Relaxed surfaces of Tl5Pd19 (Pmm2)

Miller indices refer to the conventional cell with roughly a = 12.1 Å, b = 4.1 Å, c = 7.9 Å. A slab's termination, or an adsorbate's site, needn't be the most stable one. Unless it was free, the lattice is the bulk crystal's, which may come from another functional.

A (001) slab (19 Pd and 5 Tl atoms), relaxed in RPBE with the first 12 atoms held:
24
Lattice="4.1726 0 0 0 12.211 0 0 0 20.5193" pbc="T T F"
Tl 2.086 0 5.865
Pd 2.086 4.037 6.035
Pd 0 6.105 6.021
Pd 2.086 8.174 6.035
Pd 0 1.994 6.124
Pd 0 10.217 6.124
Pd 2.086 2.101 8.019
Pd 0 4.036 7.958
Tl 2.086 6.105 7.964
Pd 0 8.175 7.958
Pd 2.086 10.11 8.019
Pd 0 0 8.092
Pd 2.086 0 9.968
Pd 0 2.049 9.963
Pd 2.086 4.062 9.979
Pd 0 6.105 9.993
Pd 2.086 8.149 9.979
Pd 0 10.162 9.963
Pd 2.086 2.038 11.901
Pd 2.086 6.105 11.909
Pd 2.086 10.173 11.901
Tl 0 0 12.089
Tl 0 4.06 12.112
Tl 0 8.151 12.112

A (001) slab (19 Pd and 5 Tl atoms), relaxed in RPBE with the first 12 atoms held:
24
Lattice="4.1726 0 0 0 12.211 0 0 0 20.5193" pbc="T T F"
Tl 0 4.061 5.881
Tl 0 8.15 5.881
Tl 0 0 5.987
Pd 2.086 2.023 6.129
Pd 2.086 6.105 6.09
Pd 2.086 10.188 6.129
Pd 2.086 4.068 8.021
Pd 0 6.105 8.011
Pd 2.086 8.143 8.021
Pd 2.086 0 8.106
Pd 0 2.105 8.057
Pd 0 10.106 8.057
Pd 0 0 9.996
Pd 2.086 2.044 9.986
Pd 0 4.046 10.037
Pd 0 8.165 10.037
Pd 2.086 10.167 9.986
Tl 2.086 6.105 10.054
Pd 0 2.025 11.9
Pd 0 10.186 11.9
Pd 2.086 4.019 11.96
Pd 0 6.105 11.99
Pd 2.086 8.192 11.96
Tl 2.086 0 12.195

A (001) slab with H added as an adsorbate (1 H, 38 Pd and 10 Tl atoms), relaxed in RPBE with the first 24 atoms held:
49
Lattice="8.3453 0 0 0 12.211 0 0 0 20.5193" pbc="T T F"
Tl 0 4.061 5.881
Tl 4.173 4.061 5.881
Tl 0 8.15 5.881
Tl 4.173 8.15 5.881
Tl 0 0 5.987
Tl 4.173 0 5.987
Pd 2.086 2.023 6.129
Pd 6.259 2.023 6.129
Pd 2.086 6.105 6.09
Pd 6.259 6.105 6.09
Pd 2.086 10.188 6.129
Pd 6.259 10.188 6.129
Pd 2.086 4.068 8.021
Pd 6.259 4.068 8.021
Pd 0 6.105 8.011
Pd 4.173 6.105 8.011
Pd 2.086 8.143 8.021
Pd 6.259 8.143 8.021
Pd 2.086 0 8.106
Pd 6.259 0 8.106
Pd 0 2.105 8.057
Pd 4.173 2.105 8.057
Pd 0 10.106 8.057
Pd 4.173 10.106 8.057
Pd -0.001 0.013 10.01
Pd 2.093 2.04 9.983
Pd 6.249 2.041 9.98
Pd 8.34 4.046 10.007
Pd 0 8.154 10.045
Pd 4.174 8.169 10.039
Pd 2.084 10.169 9.988
Pd 6.263 10.169 9.988
Pd 4.172 12.208 9.999
Pd 4.168 4.05 10.051
Tl 2.09 6.108 10.066
Tl 6.254 6.108 10.06
Pd 4.174 2.021 11.91
Pd 8.336 2.056 11.918
Pd 0.001 10.185 11.9
Pd 4.175 10.186 11.904
Pd 2.062 3.999 11.993
Pd 6.257 4.01 11.973
Pd 8.334 6.042 12.023
Pd 4.178 6.111 11.996
Pd 2.081 8.199 11.965
Pd 6.268 8.195 11.966
Tl 2.082 0.003 12.199
Tl 6.263 0 12.197
H 0.266 4.169 12.256

A (001) slab with H added as an adsorbate (1 H, 38 Pd and 10 Tl atoms), relaxed in RPBE with the first 24 atoms held:
49
Lattice="8.3453 0 0 0 12.211 0 0 0 20.5193" pbc="T T F"
Tl 0 4.061 5.881
Tl 4.173 4.061 5.881
Tl 0 8.15 5.881
Tl 4.173 8.15 5.881
Tl 0 0 5.987
Tl 4.173 0 5.987
Pd 2.086 2.023 6.129
Pd 6.259 2.023 6.129
Pd 2.086 6.105 6.09
Pd 6.259 6.105 6.09
Pd 2.086 10.188 6.129
Pd 6.259 10.188 6.129
Pd 2.086 4.068 8.021
Pd 6.259 4.068 8.021
Pd 0 6.105 8.011
Pd 4.173 6.105 8.011
Pd 2.086 8.143 8.021
Pd 6.259 8.143 8.021
Pd 2.086 0 8.106
Pd 6.259 0 8.106
Pd 0 2.105 8.057
Pd 4.173 2.105 8.057
Pd 0 10.106 8.057
Pd 4.173 10.106 8.057
Pd 4.173 0 10.004
Pd 2.084 2.043 9.99
Pd 6.261 2.043 9.99
Pd 4.173 4.043 10.043
Pd 0 4.055 10.047
Pd 0 8.169 10.012
Pd 2.097 10.171 9.983
Pd 6.249 10.171 9.983
Pd 0 12.207 10.006
Tl 2.094 6.103 10.068
Tl 6.251 6.103 10.068
Pd 4.173 8.159 10.06
Pd 0 2.026 11.906
Pd 4.173 2.026 11.91
Pd 0 10.184 11.913
Pd 4.173 10.178 11.919
Pd 2.08 4.011 11.973
Pd 6.265 4.011 11.973
Pd 4.173 6.104 12.008
Pd 0 6.161 12.025
Pd 2.045 8.209 11.99
Pd 6.3 8.209 11.99
Tl 2.09 0.002 12.203
Tl 6.256 0.002 12.203
H 0 8.083 12.172

A (001) slab with H added as an adsorbate (1 H, 38 Pd and 10 Tl atoms), relaxed in RPBE with the first 24 atoms held:
49
Lattice="8.3453 0 0 0 12.211 0 0 0 20.5193" pbc="T T F"
Tl 0 4.061 5.881
Tl 4.173 4.061 5.881
Tl 0 8.15 5.881
Tl 4.173 8.15 5.881
Tl 0 0 5.987
Tl 4.173 0 5.987
Pd 2.086 2.023 6.129
Pd 6.259 2.023 6.129
Pd 2.086 6.105 6.09
Pd 6.259 6.105 6.09
Pd 2.086 10.188 6.129
Pd 6.259 10.188 6.129
Pd 2.086 4.068 8.021
Pd 6.259 4.068 8.021
Pd 0 6.105 8.011
Pd 4.173 6.105 8.011
Pd 2.086 8.143 8.021
Pd 6.259 8.143 8.021
Pd 2.086 0 8.106
Pd 6.259 0 8.106
Pd 0 2.105 8.057
Pd 4.173 2.105 8.057
Pd 0 10.106 8.057
Pd 4.173 10.106 8.057
Pd 0 0 9.992
Pd 4.173 0 10.002
Pd 2.086 2.053 9.99
Pd 6.259 2.053 9.99
Pd 0 4.086 10.038
Tl 2.117 6.105 10.048
Tl 6.228 6.105 10.048
Pd 0 8.125 10.038
Pd 2.086 10.158 9.99
Pd 6.259 10.158 9.99
Pd 4.173 4.039 10.053
Pd 4.173 8.172 10.053
Pd 0 2.022 11.895
Pd 4.173 2.03 11.92
Pd 0 10.189 11.895
Pd 4.173 10.181 11.92
Pd 2.055 4.041 11.978
Pd 6.29 4.041 11.978
Pd 4.173 6.105 12.011
Pd 2.055 8.17 11.978
Pd 6.29 8.17 11.978
Pd 0 6.105 12.074
Tl 2.091 0 12.191
Tl 6.255 0 12.191
H 0 6.105 13.63

A (001) slab with OH added as an adsorbate (1 H, 1 O, 38 Pd and 10 Tl atoms), relaxed in RPBE with the first 24 atoms held:
50
Lattice="8.3453 0 0 0 12.211 0 0 0 20.5193" pbc="T T F"
Tl 0 4.061 5.881
Tl 4.173 4.061 5.881
Tl 0 8.15 5.881
Tl 4.173 8.15 5.881
Tl 0 0 5.987
Tl 4.173 0 5.987
Pd 2.086 2.023 6.129
Pd 6.259 2.023 6.129
Pd 2.086 6.105 6.09
Pd 6.259 6.105 6.09
Pd 2.086 10.188 6.129
Pd 6.259 10.188 6.129
Pd 2.086 4.068 8.021
Pd 6.259 4.068 8.021
Pd 0 6.105 8.011
Pd 4.173 6.105 8.011
Pd 2.086 8.143 8.021
Pd 6.259 8.143 8.021
Pd 2.086 0 8.106
Pd 6.259 0 8.106
Pd 0 2.105 8.057
Pd 4.173 2.105 8.057
Pd 0 10.106 8.057
Pd 4.173 10.106 8.057
Pd 0.002 0.01 9.985
Pd 2.084 2.042 9.977
Pd 6.262 2.045 9.98
Pd 4.18 4.045 10.025
Pd 8.336 4.074 10.045
Pd 0.01 8.144 10.048
Pd 4.138 8.173 10.044
Pd 2.091 10.158 9.989
Pd 6.251 10.168 9.974
Pd 4.171 12.208 9.996
Tl 2.084 6.109 10.06
Tl 6.27 6.109 10.067
Pd 4.183 2.022 11.893
Pd 8.34 2.03 11.896
Pd 2.103 3.99 11.944
Pd 6.232 8.206 11.943
Pd 0.007 10.209 11.87
Pd 4.171 10.201 11.912
Pd 6.251 4.002 11.963
Pd 4.181 6.094 11.973
Pd 0.014 6.006 12.08
Pd 2.131 8.22 12.05
Tl 2.087 0.014 12.198
Tl 6.266 0.002 12.194
O 1.006 7.217 13.555
H 0.359 7.862 13.893

A (001) slab with OH added as an adsorbate (1 H, 1 O, 38 Pd and 10 Tl atoms), relaxed in RPBE with the first 24 atoms held:
50
Lattice="8.3453 0 0 0 12.211 0 0 0 20.5193" pbc="T T F"
Tl 0 4.061 5.881
Tl 4.173 4.061 5.881
Tl 0 8.15 5.881
Tl 4.173 8.15 5.881
Tl 0 0 5.987
Tl 4.173 0 5.987
Pd 2.086 2.023 6.129
Pd 6.259 2.023 6.129
Pd 2.086 6.105 6.09
Pd 6.259 6.105 6.09
Pd 2.086 10.188 6.129
Pd 6.259 10.188 6.129
Pd 2.086 4.068 8.021
Pd 6.259 4.068 8.021
Pd 0 6.105 8.011
Pd 4.173 6.105 8.011
Pd 2.086 8.143 8.021
Pd 6.259 8.143 8.021
Pd 2.086 0 8.106
Pd 6.259 0 8.106
Pd 0 2.105 8.057
Pd 4.173 2.105 8.057
Pd 0 10.106 8.057
Pd 4.173 10.106 8.057
Pd 4.171 0.006 9.994
Pd 2.076 2.042 9.983
Pd 6.267 2.042 9.983
Pd 4.17 4.034 10.026
Pd 0.003 8.158 9.986
Pd 2.103 10.171 9.982
Pd 6.241 10.175 9.982
Pd 0 12.184 10.016
Pd 0.001 4.061 10.053
Tl 2.093 6.1 10.059
Tl 6.253 6.095 10.056
Pd 4.183 8.182 10.085
Pd 0 2.022 11.906
Pd 4.167 2.025 11.9
Pd 4.171 10.234 11.94
Pd 8.338 10.202 11.913
Pd 2.094 3.996 11.966
Pd 6.246 3.992 11.965
Pd 8.343 6.049 12.005
Pd 4.174 6.061 11.993
Pd 2.144 8.18 11.969
Pd 6.202 8.182 11.974
Tl 2.08 0.011 12.196
Tl 6.259 0.02 12.195
O 8.244 8.14 13.102
H 8.19 8.16 14.074

A (001) slab with OH added as an adsorbate (1 H, 1 O, 38 Pd and 10 Tl atoms), relaxed in RPBE with the first 24 atoms held:
50
Lattice="8.3453 0 0 0 12.211 0 0 0 20.5193" pbc="T T F"
Tl 2.086 0 5.865
Tl 6.259 0 5.865
Pd 2.086 4.037 6.035
Pd 6.259 4.037 6.035
Pd 0 6.105 6.021
Pd 4.173 6.105 6.021
Pd 2.086 8.174 6.035
Pd 6.259 8.174 6.035
Pd 0 1.994 6.124
Pd 4.173 1.994 6.124
Pd 0 10.217 6.124
Pd 4.173 10.217 6.124
Pd 2.086 2.101 8.019
Pd 6.259 2.101 8.019
Pd 0 4.036 7.958
Pd 4.173 4.036 7.958
Tl 2.086 6.105 7.964
Tl 6.259 6.105 7.964
Pd 0 8.175 7.958
Pd 4.173 8.175 7.958
Pd 2.086 10.11 8.019
Pd 6.259 10.11 8.019
Pd 0 0 8.092
Pd 4.173 0 8.092
Pd 6.259 0.003 9.958
Pd 0.006 2.05 9.958
Pd 4.167 2.05 9.958
Pd 2.086 4.079 10.022
Pd 6.259 4.064 9.965
Pd 0.013 6.101 10.006
Pd 4.16 6.101 10.006
Pd 6.259 8.14 9.982
Pd 2.086 8.163 9.957
Pd 4.174 10.159 9.955
Pd 8.343 10.159 9.955
Pd 2.086 12.196 9.95
Pd 2.086 1.962 11.881
Pd 6.259 2.031 11.879
Pd 6.259 6.065 11.889
Pd 2.086 6.338 11.949
Pd 2.086 10.173 11.887
Pd 6.259 10.187 11.889
Tl 4.21 8.173 12.136
Tl 8.308 8.173 12.136
Tl 4.179 12.2 12.1
Tl 8.339 12.2 12.1
Tl 0.02 4.036 12.168
Tl 4.153 4.036 12.168
O 2.086 4.822 13.607
H 2.086 5.249 14.483

A (312) slab (76 Pd and 20 Tl atoms), relaxed in RPBE with the first 48 atoms held:
96
Lattice="11.6617 0 0 -2.7036 15.0187 0 0 0 21.7797" pbc="T T F"
Pd 7.29 7.346 9.637
Pd 8.749 9.927 9.649
Tl -0.092 9.983 9.57
Tl 1.416 2.381 9.7
Pd 4.336 2.378 9.704
Pd 7.269 2.367 9.718
Pd 10.177 2.372 9.712
Pd 0.009 4.923 9.748
Pd 2.904 4.914 9.716
Pd 5.822 4.887 9.7
Tl 8.755 4.885 9.719
Pd 4.44 7.311 9.693
Pd 10.237 7.436 9.741
Pd 1.561 12.339 9.666
Pd 4.506 12.341 9.705
Pd -1.385 12.466 9.718
Pd 5.981 14.838 9.678
Pd 0.133 14.895 9.696
Tl 3.065 14.877 9.705
Pd 8.876 14.871 9.676
Pd 1.52 7.399 9.75
Tl 3.148 9.789 9.84
Pd 5.983 9.837 9.774
Pd 7.426 12.424 9.77
Tl 8.583 8.286 11.939
Pd 4.304 5.649 12.006
Pd 5.763 8.23 12.018
Pd -1.425 10.642 12.036
Pd 2.995 13.141 12.047
Pd 5.89 13.174 12.046
Pd 1.35 0.681 12.074
Pd 4.283 0.671 12.088
Pd 7.191 0.675 12.082
Tl 10.091 0.684 12.069
Pd -0.082 3.217 12.086
Pd 2.836 3.191 12.069
Tl 5.769 3.188 12.089
Pd 8.684 3.227 12.117
Pd 1.454 5.614 12.063
Pd 7.251 5.74 12.11
Pd 10.195 5.702 12.12
Pd 2.997 8.14 12.143
Pd 1.52 10.645 12.074
Pd 4.44 10.727 12.14
Pd 7.29 10.769 12.088
Tl 0.079 13.18 12.075
Pd 8.808 13.198 12.066
Tl 0.162 8.093 12.21
Tl 2.823 11.599 6.8
Tl 8.722 1.528 7.169
Tl 4.386 4.078 7.202
Tl 0.048 6.568 7.185
Pd -1.435 9.03 7.309
Tl 6.135 11.536 7.266
Pd 0.037 11.647 7.293
Pd -0.002 1.544 7.369
Pd 2.901 1.536 7.38
Pd 5.807 1.526 7.375
Pd 10.264 4.041 7.41
Pd 1.486 4.065 7.393
Pd 7.314 4.06 7.381
Pd 8.78 6.55 7.374
Pd 2.977 6.633 7.429
Pd 5.877 6.571 7.38
Pd 7.383 9.008 7.382
Pd 1.562 9.111 7.431
Pd 4.481 9.12 7.415
Pd 8.939 11.596 7.424
Pd 4.507 13.945 7.356
Pd -1.303 14.104 7.407
Pd 1.559 14.093 7.393
Pd 7.484 14.072 7.406
Pd -0.129 1.512 14.388
Pd 5.743 1.531 14.428
Pd 8.619 1.564 14.403
Pd 1.394 3.961 14.372
Pd 4.26 4.003 14.383
Pd 10.153 3.976 14.393
Pd 7.245 4.094 14.444
Pd 2.815 6.474 14.374
Pd 7.249 8.944 14.372
Pd -1.442 8.976 14.384
Pd 4.351 9.069 14.395
Pd 0.028 11.468 14.369
Pd 2.917 11.497 14.374
Pd 5.839 11.505 14.395
Pd -1.434 14.01 14.385
Pd 1.519 13.981 14.404
Pd 7.335 14.044 14.396
Pd 0.052 6.416 14.472
Pd 1.502 9.029 14.47
Tl 2.806 1.47 14.632
Tl 5.614 6.533 14.559
Tl 8.756 11.495 14.603
Tl 4.434 14.011 14.573
Tl 8.925 6.478 14.956

A (312) slab (76 Pd and 20 Tl atoms), relaxed in RPBE with the first 48 atoms held:
96
Lattice="11.6617 0 0 -2.7036 15.0187 0 0 0 21.7797" pbc="T T F"
Tl 2.823 11.599 5.55
Tl 8.722 1.528 5.919
Tl 0.048 6.568 5.935
Tl 4.386 4.078 5.952
Tl 6.135 11.536 6.016
Pd 0.037 11.647 6.043
Pd -0.002 1.544 6.119
Pd 2.901 1.536 6.13
Pd 5.807 1.526 6.125
Pd 1.486 4.065 6.143
Pd 7.314 4.06 6.131
Pd 8.78 6.55 6.124
Pd 5.877 6.571 6.13
Pd -1.435 9.03 6.059
Pd 7.383 9.008 6.132
Pd 4.507 13.945 6.106
Pd 1.559 14.093 6.143
Pd 10.264 4.041 6.16
Pd 2.977 6.633 6.179
Pd 1.562 9.111 6.181
Pd 4.481 9.12 6.165
Pd 8.939 11.596 6.174
Pd -1.303 14.104 6.157
Pd 7.484 14.072 6.156
Tl -0.092 9.983 8.32
Tl 1.416 2.381 8.45
Pd 5.822 4.887 8.45
Pd 4.44 7.311 8.443
Pd 7.29 7.346 8.387
Pd 8.749 9.927 8.399
Pd 1.561 12.339 8.416
Pd 5.981 14.838 8.428
Pd 0.133 14.895 8.446
Pd 8.876 14.871 8.426
Pd 4.336 2.378 8.454
Pd 7.269 2.367 8.468
Pd 10.177 2.372 8.462
Pd 0.009 4.923 8.498
Pd 2.904 4.914 8.466
Tl 8.755 4.885 8.469
Pd 1.52 7.399 8.5
Pd 10.237 7.436 8.491
Pd 5.983 9.837 8.524
Pd 4.506 12.341 8.455
Pd 7.426 12.424 8.52
Pd -1.385 12.466 8.468
Tl 3.065 14.877 8.455
Tl 3.148 9.789 8.59
Pd 1.388 0.701 10.821
Pd 4.289 0.673 10.831
Pd 7.217 0.66 10.805
Tl 10.11 0.69 10.779
Pd -0.058 3.235 10.828
Pd 2.859 3.183 10.798
Tl 5.792 3.197 10.812
Pd 8.706 3.237 10.832
Pd 1.475 5.615 10.788
Pd 4.35 5.677 10.772
Pd 5.783 8.173 10.818
Tl 8.597 8.236 10.751
Pd 1.518 10.642 10.773
Pd -1.439 10.659 10.775
Pd 4.47 10.718 10.835
Pd 7.321 10.754 10.827
Pd 3.028 13.147 10.779
Tl 0.089 13.191 10.799
Pd 5.902 13.171 10.808
Pd 8.809 13.187 10.82
Pd 7.25 5.735 10.854
Pd 10.181 5.724 10.861
Tl 0.182 8.077 10.939
Pd 3.025 8.13 10.879
Pd -0.113 1.513 13.111
Pd 5.77 1.533 13.148
Pd 8.644 1.568 13.116
Pd 1.422 3.961 13.104
Pd 4.286 4 13.111
Pd 10.169 3.98 13.121
Pd 2.837 6.471 13.109
Pd -1.418 8.975 13.115
Pd 4.368 9.073 13.13
Pd 0.048 11.467 13.085
Pd 2.934 11.488 13.075
Pd 5.847 11.501 13.123
Pd -1.415 14.012 13.118
Pd 1.539 13.975 13.129
Pd 7.351 14.056 13.132
Pd 7.272 4.092 13.176
Pd 0.072 6.409 13.201
Pd 1.52 9.029 13.186
Pd 7.262 8.957 13.151
Tl 8.77 11.499 13.348
Tl 4.449 14.012 13.314
Tl 2.83 1.469 13.379
Tl 5.636 6.527 13.359
Tl 8.955 6.475 13.754

A (312) slab with H added as an adsorbate (1 H, 76 Pd and 20 Tl atoms), relaxed in RPBE with the first 48 atoms held:
97
Lattice="11.6617 0 0 -2.7036 15.0187 0 0 0 21.7797" pbc="T T F"
Tl 8.925 6.478 5.574
Tl 2.806 1.47 5.898
Tl 8.756 11.495 5.927
Tl 5.614 6.533 5.97
Tl 4.434 14.011 5.957
Pd -0.129 1.512 6.142
Pd 5.743 1.531 6.102
Pd 8.619 1.564 6.127
Pd 4.26 4.003 6.147
Pd 10.153 3.976 6.137
Pd 7.245 4.094 6.086
Pd 0.052 6.416 6.058
Pd -1.442 8.976 6.146
Pd 1.502 9.029 6.06
Pd 4.351 9.069 6.135
Pd 5.839 11.505 6.135
Pd -1.434 14.01 6.144
Pd 1.519 13.981 6.126
Pd 7.335 14.044 6.134
Pd 1.394 3.961 6.157
Pd 2.815 6.474 6.156
Pd 7.249 8.944 6.157
Pd 0.028 11.468 6.16
Pd 2.917 11.497 6.156
Tl 0.162 8.093 8.32
Pd 4.283 0.671 8.442
Pd 7.191 0.675 8.448
Pd -0.082 3.217 8.444
Tl 5.769 3.188 8.441
Pd 8.684 3.227 8.412
Pd 7.251 5.74 8.419
Pd 10.195 5.702 8.41
Pd 2.997 8.14 8.386
Pd 4.44 10.727 8.39
Pd 7.29 10.769 8.442
Pd 1.35 0.681 8.456
Tl 10.091 0.684 8.46
Pd 2.836 3.191 8.46
Pd 1.454 5.614 8.467
Pd 4.304 5.649 8.523
Pd 5.763 8.23 8.511
Pd -1.425 10.642 8.494
Pd 1.52 10.645 8.455
Pd 2.995 13.141 8.482
Tl 0.079 13.18 8.455
Pd 5.89 13.174 8.484
Pd 8.808 13.198 8.464
Tl 8.583 8.286 8.59
Tl 3.14 9.85 10.736
Tl 1.397 2.384 10.793
Pd 4.319 2.383 10.793
Pd 7.26 2.364 10.813
Pd 10.134 2.364 10.825
Pd 0.004 4.938 10.787
Pd 2.904 4.912 10.833
Pd 5.783 4.882 10.806
Tl 8.749 4.883 10.775
Pd 4.407 7.339 10.793
Pd 1.498 7.395 10.774
Pd 7.25 7.354 10.84
Pd 10.227 7.432 10.776
Pd 5.968 9.895 10.807
Pd 4.528 12.346 10.787
Pd 7.391 12.416 10.778
Pd -1.404 12.453 10.779
Tl 3.053 14.85 10.803
Pd 0.111 14.877 10.794
Pd 5.957 14.858 10.837
Pd 8.862 14.873 10.823
Pd 8.729 9.942 10.855
Pd 1.576 12.301 10.903
Tl -0.104 9.984 10.972
Pd 2.883 1.533 13.1
Pd 5.776 1.526 13.126
Pd 1.451 4.083 13.144
Pd 7.286 4.072 13.113
Pd 2.967 6.637 13.08
Pd 5.852 6.576 13.11
Pd 8.746 6.557 13.105
Pd 7.362 9.01 13.127
Pd 1.549 9.118 13.106
Pd 4.464 9.11 13.13
Pd 8.913 11.601 13.087
Pd -1.328 14.1 13.089
Pd 1.532 14.099 13.117
Pd 7.459 14.074 13.098
Pd -0.035 1.527 13.156
Pd 10.206 4.056 13.176
Pd -1.468 9.038 13.21
Pd 0.009 11.652 13.24
Pd 4.479 13.935 13.159
Tl 4.363 4.074 13.321
Tl 0.026 6.596 13.34
Tl 6.104 11.54 13.316
Tl 8.671 1.515 13.364
Tl 2.787 11.611 13.794
H 0.041 3.174 13.858

A (312) slab with H added as an adsorbate (1 H, 76 Pd and 20 Tl atoms), relaxed in RPBE with the first 48 atoms held:
97
Lattice="11.6617 0 0 -2.7036 15.0187 0 0 0 21.7797" pbc="T T F"
Tl 2.823 11.599 5.55
Tl 8.722 1.528 5.919
Tl 0.048 6.568 5.935
Tl 4.386 4.078 5.952
Tl 6.135 11.536 6.016
Pd 0.037 11.647 6.043
Pd -0.002 1.544 6.119
Pd 2.901 1.536 6.13
Pd 5.807 1.526 6.125
Pd 1.486 4.065 6.143
Pd 7.314 4.06 6.131
Pd 8.78 6.55 6.124
Pd 5.877 6.571 6.13
Pd -1.435 9.03 6.059
Pd 7.383 9.008 6.132
Pd 4.507 13.945 6.106
Pd 1.559 14.093 6.143
Pd 10.264 4.041 6.16
Pd 2.977 6.633 6.179
Pd 1.562 9.111 6.181
Pd 4.481 9.12 6.165
Pd 8.939 11.596 6.174
Pd -1.303 14.104 6.157
Pd 7.484 14.072 6.156
Tl -0.092 9.983 8.32
Tl 1.416 2.381 8.45
Pd 5.822 4.887 8.45
Pd 4.44 7.311 8.443
Pd 7.29 7.346 8.387
Pd 8.749 9.927 8.399
Pd 1.561 12.339 8.416
Pd 5.981 14.838 8.428
Pd 0.133 14.895 8.446
Pd 8.876 14.871 8.426
Pd 4.336 2.378 8.454
Pd 7.269 2.367 8.468
Pd 10.177 2.372 8.462
Pd 0.009 4.923 8.498
Pd 2.904 4.914 8.466
Tl 8.755 4.885 8.469
Pd 1.52 7.399 8.5
Pd 10.237 7.436 8.491
Pd 5.983 9.837 8.524
Pd 4.506 12.341 8.455
Pd 7.426 12.424 8.52
Pd -1.385 12.466 8.468
Tl 3.065 14.877 8.455
Tl 3.148 9.789 8.59
Pd 1.386 0.691 10.828
Pd 4.285 0.666 10.828
Pd 7.21 0.652 10.807
Tl 10.102 0.687 10.781
Pd -0.063 3.232 10.831
Pd 2.855 3.175 10.798
Tl 5.789 3.194 10.812
Pd 8.702 3.235 10.831
Pd 1.476 5.607 10.786
Pd 4.35 5.673 10.77
Pd 5.779 8.169 10.814
Tl 8.593 8.233 10.75
Pd 1.515 10.635 10.771
Pd -1.441 10.651 10.776
Pd 4.466 10.715 10.836
Pd 7.317 10.754 10.828
Pd 3.022 13.14 10.774
Tl 0.08 13.186 10.8
Pd 5.895 13.17 10.807
Pd 8.815 13.184 10.829
Pd 7.249 5.732 10.855
Pd 10.18 5.718 10.857
Tl 0.18 8.069 10.936
Pd 3.023 8.125 10.877
Pd -0.1 1.523 13.132
Pd 5.764 1.523 13.146
Pd 8.626 1.563 13.113
Pd 1.422 3.959 13.098
Pd 4.285 4 13.11
Pd 10.158 3.97 13.12
Pd 2.834 6.466 13.107
Pd 7.258 8.944 13.149
Pd -1.416 8.954 13.117
Pd 4.363 9.067 13.128
Pd 0.047 11.453 13.079
Pd 2.925 11.479 13.074
Pd 5.839 11.496 13.114
Pd 1.534 13.965 13.121
Pd 7.35 14.021 13.147
Pd 7.266 4.087 13.177
Pd 0.067 6.395 13.194
Pd 1.518 9.016 13.185
Pd -1.394 13.989 13.195
Tl 4.44 14.001 13.318
Tl 2.848 1.473 13.383
Tl 5.633 6.524 13.361
Tl 8.771 11.462 13.355
Tl 8.948 6.466 13.762
H 8.775 14.901 13.85

A (312) slab with H added as an adsorbate (1 H, 76 Pd and 20 Tl atoms), relaxed in RPBE with the first 48 atoms held:
97
Lattice="11.6617 0 0 -2.7036 15.0187 0 0 0 21.7797" pbc="T T F"
Tl 8.925 6.478 5.574
Tl 2.806 1.47 5.898
Tl 8.756 11.495 5.927
Tl 5.614 6.533 5.97
Tl 4.434 14.011 5.957
Pd -0.129 1.512 6.142
Pd 5.743 1.531 6.102
Pd 8.619 1.564 6.127
Pd 4.26 4.003 6.147
Pd 10.153 3.976 6.137
Pd 7.245 4.094 6.086
Pd 0.052 6.416 6.058
Pd -1.442 8.976 6.146
Pd 1.502 9.029 6.06
Pd 4.351 9.069 6.135
Pd 5.839 11.505 6.135
Pd -1.434 14.01 6.144
Pd 1.519 13.981 6.126
Pd 7.335 14.044 6.134
Pd 1.394 3.961 6.157
Pd 2.815 6.474 6.156
Pd 7.249 8.944 6.157
Pd 0.028 11.468 6.16
Pd 2.917 11.497 6.156
Tl 0.162 8.093 8.32
Pd 4.283 0.671 8.442
Pd 7.191 0.675 8.448
Pd -0.082 3.217 8.444
Tl 5.769 3.188 8.441
Pd 8.684 3.227 8.412
Pd 7.251 5.74 8.419
Pd 10.195 5.702 8.41
Pd 2.997 8.14 8.386
Pd 4.44 10.727 8.39
Pd 7.29 10.769 8.442
Pd 1.35 0.681 8.456
Tl 10.091 0.684 8.46
Pd 2.836 3.191 8.46
Pd 1.454 5.614 8.467
Pd 4.304 5.649 8.523
Pd 5.763 8.23 8.511
Pd -1.425 10.642 8.494
Pd 1.52 10.645 8.455
Pd 2.995 13.141 8.482
Tl 0.079 13.18 8.455
Pd 5.89 13.174 8.484
Pd 8.808 13.198 8.464
Tl 8.583 8.286 8.59
Tl 3.14 9.85 10.736
Tl 1.391 2.384 10.789
Pd 4.314 2.383 10.792
Pd 7.256 2.363 10.813
Pd 10.126 2.356 10.816
Pd 0.009 4.937 10.779
Pd 2.903 4.916 10.828
Pd 5.785 4.883 10.812
Tl 8.745 4.886 10.771
Pd 4.412 7.34 10.795
Pd 1.497 7.397 10.774
Pd 10.238 7.429 10.779
Pd 5.964 9.888 10.813
Pd 4.526 12.348 10.783
Pd 7.396 12.416 10.781
Pd -1.413 12.452 10.789
Pd 0.106 14.876 10.795
Tl 3.046 14.852 10.801
Pd 5.949 14.855 10.838
Pd 8.855 14.874 10.818
Pd 7.254 7.359 10.85
Pd 8.732 9.946 10.854
Pd 1.575 12.302 10.901
Tl -0.106 9.985 10.969
Pd -0.021 1.544 13.127
Pd 2.871 1.535 13.102
Pd 5.772 1.53 13.123
Pd 10.241 4.038 13.094
Pd 1.466 4.052 13.12
Pd 7.294 4.071 13.117
Pd 8.761 6.539 13.108
Pd 2.974 6.636 13.086
Pd 5.861 6.585 13.111
Pd 1.548 9.108 13.096
Pd 4.473 9.104 13.128
Pd 8.911 11.574 13.146
Pd -1.339 14.095 13.09
Pd 1.532 14.105 13.117
Pd 7.461 14.082 13.098
Pd -1.41 9.015 13.25
Pd 7.382 9.021 13.181
Pd 0.023 11.67 13.229
Pd 4.469 13.953 13.159
Tl 4.368 4.075 13.323
Tl 0.049 6.546 13.344
Tl 6.083 11.56 13.281
Tl 8.688 1.529 13.367
Tl 2.786 11.607 13.809
H 8.785 9.916 13.895
